Relaxed structures from a DFT study of the aqueous cleavage of the Ge-Ge bond of GeH(SiH3)2-GeH3 (a cluster model of SiGe) by water; 3 further explicit waters

They can include metastable forms and fragments. Learned potentials proposed many of the starting structures.

The reactants' complex (2 Ge, 18 H, 4 O and 2 Si atoms, singlet), relaxed in B3LYP-D4 in a continuum of water:
26
pbc="F F F"
Si 0.59 -2.082 1.599
Ge -0.638 -0.073 1.191
Si -1.422 0.842 3.257
Ge -2.537 -0.508 -0.281
O -0.244 1.425 -2.71
O 0.693 -1.142 -2.381
O 2.807 -0.205 -0.908
O 1.991 2.374 -1.404
H 1.868 -1.793 2.302
H 0.896 -2.789 0.329
H -0.217 -2.991 2.456
H 0.286 0.962 0.515
H -0.291 1.15 4.173
H -2.316 -0.136 3.932
H -2.189 2.094 3.026
H -2.918 0.769 -1.061
H -2.209 -1.618 -1.302
H -3.763 -0.958 0.541
H -1.035 1.577 -2.17
H 0.496 1.854 -2.213
H 0.052 -1.656 -1.866
H 0.26 -0.263 -2.519
H 2.081 -0.64 -1.421
H 3.625 -0.46 -1.36
H 1.777 2.783 -0.552
H 2.358 1.484 -1.173

The products' complex (2 Ge, 18 H, 4 O and 2 Si atoms, singlet), relaxed in B3LYP-D4 in a continuum of water:
26
pbc="F F F"
Si 0.242 1.35 1.411
Ge 0.374 1.599 -0.976
Si -1.651 1.384 -2.248
Ge -3.227 -0.858 0.987
O 1.53 0.303 -1.6
O 3.69 -0.035 0.024
O 0.535 -2.135 -0.789
O 2.356 -2.087 1.275
H -0.164 -0.031 1.768
H -0.747 2.309 1.968
H 1.574 1.629 2.008
H 1.12 2.901 -1.344
H -2.69 2.312 -1.732
H -1.369 1.712 -3.67
H -2.151 -0.01 -2.167
H -3.069 -1.09 2.499
H -2.831 0.59 0.65
H -4.69 -1.097 0.571
H 1.961 -1.764 2.099
H -2.316 -1.83 0.219
H 3.779 0.763 0.567
H 2.95 0.166 -0.607
H 1.118 -2.178 0.009
H 1.152 -0.591 -1.406
H 2.882 -1.324 0.926
H -0.358 -1.987 -0.441

An intermediate (2 Ge, 18 H, 4 O and 2 Si atoms, singlet), relaxed in B3LYP-D4 in a continuum of water:
26
pbc="F F F"
Si 2.033 -1.541 1.938
Ge 0.932 -1.654 -0.19
Si -1.457 -1.808 -0.397
Ge -1.223 0.655 2.733
O 1.399 0.034 -0.998
O 0.235 2.046 0.113
O -1.36 2.038 -2.182
O 0.389 0.321 -3.321
H 3.469 -1.856 1.728
H 1.9 -0.18 2.503
H 1.431 -2.553 2.838
H 1.662 -2.586 -1.178
H -1.957 -2.821 0.562
H -2.07 -0.487 -0.141
H -1.771 -2.244 -1.783
H -0.845 0.704 4.288
H -0.961 -0.918 2.584
H -2.798 0.502 2.973
H 1.001 0.844 -0.514
H 1.074 0.119 -1.975
H -0.223 1.731 0.958
H 0.786 2.8 0.376
H -0.857 2.168 -1.346
H -1.465 2.925 -2.558
H -0.287 0.998 -3.05
H 0.965 0.764 -3.963

An intermediate (2 Ge, 18 H, 4 O and 2 Si atoms, singlet), relaxed in B3LYP-D4 in a continuum of water:
26
pbc="F F F"
Si -2.041 0.483 3.004
Ge -0.706 0.214 1.039
Si 1.071 -1.388 0.907
Ge 2.518 1.951 -0.979
O 0.661 -0.638 -3.135
O -1.813 -1.481 -2.344
O -2.175 -1.213 0.235
O 0.588 1.869 1.638
H -1.191 0.963 4.121
H -2.641 -0.827 3.359
H -3.119 1.468 2.738
H -1.038 1.054 -0.195
H 2.193 -0.965 1.779
H 0.542 -2.694 1.378
H 1.539 -1.527 -0.492
H 3.517 0.749 -1.297
H 1.639 1.756 -2.309
H 3.443 3.093 -1.599
H 1.298 -1.279 -2.781
H 0.987 0.225 -2.807
H -2.464 -0.97 -2.85
H -0.929 -1.127 -2.621
H -2.052 -1.346 -0.758
H -2.208 -2.097 0.637
H 1.27 2.006 0.888
H 1.113 1.722 2.444

A reactant or product on its own (1 Ge, 8 H, 1 O and 2 Si atoms, singlet), relaxed in B3LYP-D4 in a continuum of water:
12
pbc="F F F"
O -0.062 -1.923 1.148
Ge 0.509 -0.267 0.57
Si -1.205 1.333 1.089
Si 1.058 -0.444 -1.761
H -0.868 -2.2 0.685
H 1.766 -0.06 1.44
H -2.443 0.994 0.341
H -0.759 2.695 0.695
H -1.5 1.316 2.546
H -0.163 -0.792 -2.533
H 1.589 0.853 -2.253
H 2.079 -1.503 -1.968
